Relaxed structures: 6H SiC(0001)B on Pn-3m Cu2O(111)

4 cells of SiC(0001)B on 1 of Cu2O(111), with [1-210] along [10-1]; the film is strained by −2.5% and −2.5% in the plane and +0.6% along its normal. The learned potential PET-MAD placed the film on the substrate, for up to three pairs of terminations. DFT then relaxed up to 6 Å on each side of the interface, with the rest of the substrate held and the rest of the film rigid, and the same atoms of each slab alone.

The interface (36 C, 36 Cu, 18 O and 36 Si atoms), relaxed in r2SCAN+rVV10:
126
Lattice="5.996 0 0 -2.998 5.1927 0 0 0 57.6" pbc="T T F"
O 2.999 1.243 7.187
Cu 1.519 0.443 7.841
Cu 4.487 0.474 7.857
Cu 2.973 2.923 7.853
Cu 0.066 2.376 8.07
O 2.997 4.707 8.343
O -0.016 3.453 9.632
Cu 3.002 4.97 10.182
Cu -0.008 5.177 10.211
Cu -1.496 2.603 10.297
Cu 1.473 2.617 10.305
O 2.985 1.713 10.818
O 0 0 12.016
Cu 0 1.731 12.628
Cu 2.998 1.731 12.628
Cu -1.499 4.327 12.628
Cu 1.499 4.327 12.628
O 0 3.462 13.24
O 2.998 1.731 14.464
Cu 1.499 0.865 15.076
Cu 4.497 0.865 15.076
Cu 0 3.462 15.076
Cu 2.998 3.462 15.076
O 0 0 15.688
O 0 3.462 16.912
Cu 0 0 17.524
Cu 2.998 0 17.524
Cu -1.499 2.596 17.524
Cu 1.499 2.596 17.524
O 2.998 1.731 18.136
O 0 0 19.36
Cu 0 1.731 19.972
Cu 2.998 1.731 19.972
Cu -1.499 4.327 19.972
Cu 1.499 4.327 19.972
O 0 3.462 20.584
O 2.998 1.731 21.808
Cu 1.499 0.865 22.42
Cu 4.497 0.865 22.42
Cu 0 3.462 22.42
Cu 2.998 3.462 22.42
O 0.003 0.001 22.93
O -0.039 3.438 24.264
Cu 2.769 5.059 24.715
Cu 4.364 2.518 24.806
Cu 2.947 0.024 24.914
Cu 1.495 2.538 24.914
O 2.937 1.694 25.792
O 2.67 5 26.51
Cu -0.123 1.618 26.753
Cu -1.655 4.273 26.753
O -0.099 3.401 27.373
Cu 3.26 1.879 27.767
Cu 1.918 4.564 28.149
Si -0.857 2.962 28.799
C 3.38 1.946 29.814
C 0.255 1.982 29.945
C -1.15 4.414 29.946
C 1.826 4.51 30.042
Si 1.815 1.042 30.354
Si 4.815 1.023 30.614
Si 3.298 3.65 30.614
Si 0.387 3.68 30.735
C 1.82 1.045 32.363
C 4.806 1.055 32.488
C 3.321 3.626 32.488
C 0.323 3.642 32.556
Si 0.326 0.182 33.094
Si 3.304 0.197 33.121
Si -1.184 2.772 33.145
Si 1.827 2.754 33.121
C 0.32 0.179 35.008
C 3.318 0.179 35.008
C -1.179 2.775 35.008
C 1.819 2.775 35.008
Si 1.819 1.044 35.656
Si 4.816 1.044 35.656
Si 0.32 3.64 35.656
Si 3.318 3.64 35.656
C 1.819 1.045 37.534
C 4.817 1.045 37.534
C 0.32 3.642 37.534
C 3.318 3.642 37.534
Si 0.32 1.911 38.182
Si 3.318 1.911 38.182
Si -1.179 4.507 38.182
Si 1.819 4.507 38.182
C 0.32 1.912 40.06
C 3.318 1.912 40.06
C -1.179 4.509 40.06
C 1.819 4.509 40.06
Si 0.32 0.181 40.712
Si 3.318 0.181 40.712
Si -1.179 2.778 40.712
Si 1.819 2.778 40.712
C 0.32 0.182 42.596
C 3.318 0.182 42.596
C -1.179 2.778 42.596
C 1.819 2.778 42.596
Si 0.32 1.913 43.244
Si 3.318 1.913 43.244
Si -1.179 4.509 43.244
Si 1.819 4.509 43.244
C 0.32 1.912 45.122
C 3.318 1.912 45.122
C -1.179 4.508 45.122
C 1.819 4.508 45.122
Si 1.819 1.046 45.77
Si 4.817 1.046 45.77
Si 0.32 3.643 45.77
Si 3.318 3.643 45.77
C 3.318 3.643 47.641
C 1.812 1.051 47.665
C 4.825 1.051 47.665
C 0.32 3.634 47.666
Si 3.317 0.182 48.223
Si 0.321 0.153 48.325
Si -1.204 2.792 48.326
Si 1.844 2.793 48.327
C 0.32 0.156 50.193
C 3.317 0.181 50.219
C -1.203 2.791 50.196
C 1.844 2.794 50.196
Si 1.774 1.075 50.489
Si 4.859 1.073 50.49
Si 0.319 3.593 50.488

The strained slab of 6H SiC(0001)B alone (36 C and 36 Si atoms), relaxed in r2SCAN+rVV10:
72
Lattice="5.996 0 0 -2.998 5.1927 0 0 0 34.56" pbc="T T F"
Si -1.261 2.726 6.59
C 0.16 1.906 7.479
C 3.315 1.906 7.479
C -1.261 4.366 7.479
C 1.737 4.457 7.535
Si 1.737 0.995 7.874
Si 4.735 0.89 8.199
Si 0.329 3.644 8.199
Si 3.145 3.644 8.199
C 1.737 0.995 9.9
C 4.735 1.004 10.06
C 0.231 3.587 10.06
C 3.244 3.587 10.06
Si 0.254 0.139 10.655
Si 3.221 0.139 10.655
Si -1.261 2.726 10.684
Si 1.737 2.708 10.655
C 0.238 0.13 12.552
C 3.236 0.13 12.552
C -1.261 2.726 12.552
C 1.737 2.726 12.552
Si 1.737 0.995 13.2
Si 4.735 0.995 13.2
Si 0.238 3.591 13.2
Si 3.236 3.591 13.2
C 1.737 0.996 15.078
C 4.735 0.996 15.078
C 0.238 3.592 15.078
C 3.236 3.592 15.078
Si 0.238 1.862 15.725
Si 3.236 1.862 15.725
Si -1.261 4.458 15.725
Si 1.737 4.458 15.725
C 0.239 1.863 17.603
C 3.237 1.863 17.603
C -1.26 4.46 17.603
C 1.738 4.46 17.603
Si 0.239 0.133 18.256
Si 3.237 0.133 18.256
Si -1.26 2.729 18.256
Si 1.738 2.729 18.256
C 0.239 0.133 20.14
C 3.237 0.133 20.14
C -1.26 2.729 20.14
C 1.738 2.729 20.14
Si 0.239 1.864 20.788
Si 3.237 1.864 20.788
Si -1.26 4.46 20.788
Si 1.738 4.46 20.788
C 0.239 1.863 22.666
C 3.237 1.863 22.666
C -1.26 4.459 22.666
C 1.738 4.459 22.666
Si 1.738 0.997 23.313
Si 4.736 0.997 23.313
Si 0.239 3.593 23.313
Si 3.237 3.593 23.313
C 1.73 1.002 25.208
C 4.744 1.002 25.209
C 0.239 3.585 25.209
C 3.237 3.594 25.184
Si 3.236 0.133 25.766
Si 0.239 0.104 25.869
Si -1.285 2.742 25.869
Si 1.763 2.744 25.87
C 0.238 0.107 27.737
C -1.285 2.742 27.739
C 1.763 2.745 27.739
C 3.235 0.133 27.763
Si 1.692 1.026 28.033
Si 4.778 1.024 28.033
Si 0.238 3.544 28.032

The interface (36 C, 36 Cu, 18 O and 36 Si atoms), relaxed in r2SCAN+rVV10:
126
Lattice="5.996 0 0 -2.998 5.1927 0 0 0 57.6" pbc="T T F"
O 2.999 1.243 7.173
Cu 1.519 0.443 7.827
Cu 4.487 0.474 7.844
Cu 2.973 2.923 7.839
Cu 0.066 2.376 8.057
O 2.997 4.707 8.33
O -0.016 3.453 9.619
Cu 3.002 4.97 10.168
Cu -0.008 5.177 10.197
Cu -1.496 2.603 10.284
Cu 1.473 2.617 10.291
O 2.985 1.713 10.805
O 0 0 12.003
Cu 0 1.731 12.615
Cu 2.998 1.731 12.615
Cu -1.499 4.327 12.615
Cu 1.499 4.327 12.615
O 0 3.462 13.227
O 2.998 1.731 14.451
Cu 1.499 0.865 15.063
Cu 4.497 0.865 15.063
Cu 0 3.462 15.063
Cu 2.998 3.462 15.063
O 0 0 15.675
O 0 3.462 16.899
Cu 0 0 17.511
Cu 2.998 0 17.511
Cu -1.499 2.596 17.511
Cu 1.499 2.596 17.511
O 2.998 1.731 18.123
O 0 0 19.347
Cu 0 1.731 19.959
Cu 2.998 1.731 19.959
Cu -1.499 4.327 19.959
Cu 1.499 4.327 19.959
O 0 3.462 20.57
O 2.998 1.731 21.794
Cu 1.499 0.865 22.406
Cu 4.497 0.865 22.406
Cu 0 3.462 22.406
Cu 2.998 3.462 22.406
O 5.993 0.001 22.911
O 0.043 3.445 24.249
Cu -2.767 5.069 24.694
Cu 1.635 2.527 24.789
Cu 3.053 0.031 24.893
Cu 4.505 2.546 24.894
O 3.065 1.702 25.768
O -2.664 5.016 26.487
Cu 0.127 1.632 26.737
Cu 1.663 4.289 26.733
O 0.121 3.41 27.362
Cu 2.766 1.88 27.745
Cu -1.884 4.571 28.111
Si 0.894 2.966 28.781
C 2.648 1.954 29.795
C -0.224 1.99 29.926
C 1.181 4.424 29.924
C -1.79 4.517 30.004
Si 4.216 1.049 30.337
Si 1.213 1.025 30.592
Si 2.736 3.663 30.592
Si -0.359 3.69 30.713
C 4.209 1.054 32.347
C 1.219 1.06 32.473
C 2.709 3.64 32.473
C -0.296 3.655 32.539
Si -0.298 1.907 33.089
Si 2.726 1.91 33.087
Si -1.799 4.523 33.122
Si 1.217 4.531 33.089
C -0.282 1.916 34.978
C 2.716 1.916 34.978
C -1.781 4.512 34.978
C 1.217 4.512 34.978
Si 2.716 0.185 35.626
Si 5.714 0.185 35.626
Si 1.217 2.781 35.626
Si 4.215 2.781 35.626
C 2.717 0.187 37.504
C 5.715 0.187 37.504
C 1.218 2.783 37.504
C 4.216 2.783 37.504
Si 1.218 1.052 38.156
Si 4.216 1.052 38.156
Si -0.281 3.649 38.156
Si 2.717 3.649 38.156
C 1.218 1.053 40.04
C 4.216 1.053 40.04
C -0.281 3.649 40.04
C 2.717 3.649 40.04
Si 2.717 0.187 40.688
Si 5.715 0.187 40.688
Si 1.218 2.784 40.688
Si 4.216 2.784 40.688
C 2.717 0.186 42.566
C 5.715 0.186 42.566
C 1.218 2.783 42.566
C 4.216 2.783 42.566
Si -0.281 1.917 43.214
Si 2.717 1.917 43.214
Si -1.78 4.513 43.214
Si 1.218 4.513 43.214
C -0.281 1.915 45.091
C 2.717 1.915 45.091
C -1.78 4.512 45.091
C 1.218 4.512 45.091
Si 1.218 1.05 45.744
Si 4.216 1.05 45.744
Si -0.281 3.646 45.744
Si 2.717 3.646 45.744
C 1.218 1.049 47.633
C 4.216 1.055 47.638
C -0.286 3.643 47.637
C 2.721 3.643 47.637
Si 1.218 4.512 48.209
Si -0.289 1.919 48.298
Si 2.725 1.92 48.298
Si -1.78 4.502 48.297
C -0.295 1.923 50.178
C 2.74 1.926 50.18
C -1.777 4.492 50.177
C 1.22 4.509 50.2
Si 2.683 0.206 50.486
Si 5.753 0.203 50.487
Si 1.22 2.736 50.487

The strained slab of 6H SiC(0001)B alone (36 C and 36 Si atoms), relaxed in r2SCAN+rVV10:
72
Lattice="5.996 0 0 -2.998 5.1927 0 0 0 34.56" pbc="T T F"
Si 1.283 2.748 6.579
C -0.136 1.928 7.471
C 2.703 1.928 7.471
C 1.283 4.387 7.471
C -1.715 4.479 7.513
Si 4.281 1.017 7.87
Si 1.283 0.909 8.19
Si -0.309 3.667 8.19
Si 2.876 3.667 8.19
C 4.282 1.017 9.893
C 1.284 1.022 10.055
C -0.211 3.611 10.055
C 2.778 3.611 10.055
Si -0.229 1.874 10.64
Si 2.797 1.874 10.639
Si 1.284 4.494 10.64
Si -1.714 4.478 10.676
C -0.215 1.882 12.533
C 2.783 1.882 12.533
C -1.714 4.478 12.533
C 1.284 4.478 12.533
Si 2.783 0.151 13.181
Si 5.781 0.151 13.181
Si 1.284 2.747 13.181
Si 4.282 2.747 13.181
C 2.783 0.153 15.059
C 5.781 0.153 15.059
C 1.284 2.749 15.059
C 4.282 2.749 15.059
Si 1.284 1.018 15.711
Si 4.282 1.018 15.711
Si -0.215 3.614 15.711
Si 2.783 3.614 15.711
C 1.285 1.019 17.596
C 4.283 1.019 17.596
C -0.214 3.615 17.596
C 2.784 3.615 17.596
Si 2.784 0.153 18.244
Si 5.782 0.153 18.244
Si 1.285 2.749 18.244
Si 4.283 2.749 18.244
C 2.784 0.152 20.121
C 5.782 0.152 20.121
C 1.285 2.748 20.121
C 4.283 2.748 20.121
Si -0.214 1.883 20.769
Si 2.784 1.883 20.769
Si -1.713 4.479 20.769
Si 1.285 4.479 20.769
C -0.215 1.881 22.647
C 2.783 1.881 22.647
C -1.714 4.478 22.647
C 1.284 4.478 22.647
Si 1.284 1.016 23.299
Si 4.282 1.016 23.299
Si -0.215 3.612 23.299
Si 2.783 3.612 23.299
C 1.284 1.015 25.188
C 4.282 1.021 25.193
C -0.219 3.609 25.192
C 2.787 3.609 25.193
Si 1.284 4.477 25.764
Si -0.222 1.885 25.853
Si 2.792 1.886 25.853
Si -1.714 4.467 25.852
C -0.229 1.889 27.734
C 2.806 1.892 27.735
C -1.711 4.457 27.733
C 1.287 4.474 27.755
Si 2.749 0.172 28.042
Si 5.819 0.169 28.043
Si 1.287 2.702 28.042

The interface (36 C, 36 Cu, 18 O and 36 Si atoms), relaxed in r2SCAN+rVV10:
126
Lattice="5.996 0 0 -2.998 5.1927 0 0 0 57.6" pbc="T T F"
O 2.999 1.243 6.928
Cu 1.519 0.443 7.582
Cu 4.487 0.474 7.599
Cu 2.973 2.923 7.594
Cu 0.066 2.376 7.811
O 2.997 4.707 8.085
O -0.016 3.453 9.374
Cu 3.002 4.97 9.923
Cu -1.496 2.603 10.039
Cu 1.473 2.617 10.046
Cu -0.008 5.177 9.952
O 2.985 1.713 10.56
O 0 0 11.758
Cu 0 1.731 12.37
Cu 2.998 1.731 12.37
Cu -1.499 4.327 12.37
Cu 1.499 4.327 12.37
O 0 3.462 12.982
O 2.998 1.731 14.206
Cu 1.499 0.865 14.818
Cu 4.497 0.865 14.818
Cu 0 3.462 14.818
Cu 2.998 3.462 14.818
O 0 0 15.43
O 0 3.462 16.653
Cu 0 0 17.265
Cu 2.998 0 17.265
Cu -1.499 2.596 17.265
Cu 1.499 2.596 17.265
O 2.998 1.731 17.877
O 0 0 19.101
Cu 0 1.731 19.713
Cu 2.998 1.731 19.713
Cu -1.499 4.327 19.713
Cu 1.499 4.327 19.713
O 0 3.462 20.325
O 2.998 1.731 21.549
Cu 1.499 0.865 22.161
Cu 4.497 0.865 22.161
Cu 0 3.462 22.161
Cu 2.998 3.462 22.161
O 0 0 22.713
O 0.041 3.486 23.998
Cu 0.037 0 24.528
Cu -1.459 2.628 24.637
Cu 1.55 2.633 24.63
Cu 3.043 0.016 24.652
O 3.042 1.752 25.25
O 0.088 0.049 26.325
Cu 0.075 1.788 26.859
Cu 3.078 1.998 27.103
Cu -1.414 4.422 27.06
Cu 1.595 4.417 27.058
O 0.09 3.453 27.539
C 3.095 2.223 28.992
C -1.437 4.827 29.064
C 1.628 4.825 29.063
Si 0.095 3.916 29.517
Si 3.094 3.933 29.627
Si 1.608 1.345 29.668
Si 4.58 1.343 29.667
C 1.596 1.33 31.546
C 4.595 1.33 31.544
C 0.097 3.901 31.485
C 3.095 3.92 31.534
Si -1.395 4.774 32.144
Si 1.59 4.774 32.145
Si 0.097 2.197 32.173
Si 3.096 2.199 32.172
C -1.398 4.783 34.042
C 1.594 4.783 34.042
C 0.098 2.188 34.055
C 3.096 2.188 34.054
Si 0.098 0.456 34.686
Si 3.096 0.456 34.686
Si -1.401 3.053 34.686
Si 1.597 3.053 34.686
C 0.098 0.458 36.564
C 3.096 0.458 36.564
C -1.401 3.054 36.564
C 1.597 3.054 36.564
Si 1.597 1.323 37.216
Si 4.595 1.323 37.216
Si 0.098 3.92 37.216
Si 3.096 3.92 37.216
C 1.598 1.324 39.1
C 4.596 1.324 39.1
C 0.099 3.92 39.1
C 3.097 3.92 39.1
Si 0.099 0.459 39.748
Si 3.097 0.459 39.748
Si -1.4 3.055 39.748
Si 1.598 3.055 39.748
C 0.099 0.457 41.626
C 3.097 0.457 41.626
C -1.4 3.054 41.626
C 1.598 3.054 41.626
Si 0.099 2.188 42.274
Si 3.097 2.188 42.274
Si -1.4 4.785 42.274
Si 1.598 4.785 42.274
C 0.098 2.187 44.151
C 3.096 2.187 44.151
C -1.401 4.783 44.151
C 1.597 4.783 44.151
Si 1.597 1.321 44.804
Si 4.595 1.321 44.804
Si 0.098 3.917 44.804
Si 3.096 3.917 44.804
C 1.616 1.309 46.688
C 4.577 1.31 46.688
C 0.097 3.938 46.688
C 3.096 3.917 46.734
Si 0.099 2.186 47.196
Si 3.096 2.18 47.366
Si -1.396 4.786 47.368
Si 1.591 4.786 47.367
C 0.097 2.188 48.976
C 3.096 2.169 49.32
C -1.385 4.792 49.325
C 1.581 4.792 49.32
Si 0.096 0.519 49.801
Si -1.347 3.021 49.802
Si 1.542 3.021 49.798
Si 3.097 0.457 50.07
C 0.098 2.188 50.718

The strained slab of 6H SiC(0001)B alone (36 C and 36 Si atoms), relaxed in r2SCAN+rVV10:
72
Lattice="5.996 0 0 -2.998 5.1927 0 0 0 35.84" pbc="T T F"
C 3.103 2.199 7.139
C -1.4 4.783 7.14
C 1.61 4.783 7.144
Si 1.641 1.304 7.64
Si 4.567 1.307 7.64
Si 3.104 3.921 7.598
Si 0.104 3.959 7.64
C 1.591 1.333 9.554
C 4.62 1.334 9.553
C 0.108 3.903 9.554
C 3.106 3.921 9.567
Si 0.107 2.19 10.194
Si 3.106 2.195 10.161
Si -1.396 4.784 10.161
Si 1.611 4.784 10.161
C 0.107 2.19 12.075
C 3.105 2.188 12.061
C -1.391 4.787 12.061
C 1.605 4.787 12.061
Si 0.107 0.459 12.699
Si 3.105 0.459 12.699
Si -1.392 3.055 12.699
Si 1.606 3.055 12.699
C 0.108 0.461 14.577
C 3.106 0.461 14.577
C -1.391 3.057 14.577
C 1.607 3.057 14.577
Si 1.606 1.326 15.229
Si 4.604 1.326 15.229
Si 0.108 3.922 15.229
Si 3.106 3.922 15.229
C 1.607 1.326 17.114
C 4.605 1.326 17.114
C 0.108 3.923 17.114
C 3.106 3.923 17.114
Si 0.108 0.461 17.762
Si 3.106 0.461 17.762
Si -1.391 3.057 17.762
Si 1.607 3.057 17.762
C 0.108 0.46 19.639
C 3.106 0.46 19.639
C -1.391 3.056 19.639
C 1.607 3.056 19.639
Si 0.108 2.191 20.287
Si 3.106 2.191 20.287
Si -1.391 4.787 20.287
Si 1.607 4.787 20.287
C 0.107 2.189 22.165
C 3.106 2.189 22.165
C -1.391 4.785 22.165
C 1.606 4.785 22.165
Si 1.607 1.324 22.817
Si 4.604 1.324 22.817
Si 0.107 3.92 22.817
Si 3.105 3.92 22.817
C 1.625 1.311 24.701
C 4.586 1.313 24.701
C 0.107 3.941 24.702
C 3.105 3.919 24.747
Si 0.109 2.188 25.209
Si 3.105 2.182 25.379
Si -1.387 4.788 25.381
Si 1.6 4.789 25.38
C 0.106 2.19 26.989
C 3.106 2.172 27.333
C -1.376 4.794 27.338
C 1.591 4.794 27.333
Si 0.105 0.521 27.814
Si -1.338 3.023 27.815
Si 1.551 3.024 27.811
Si 3.106 0.459 28.083
C 0.107 2.19 28.731
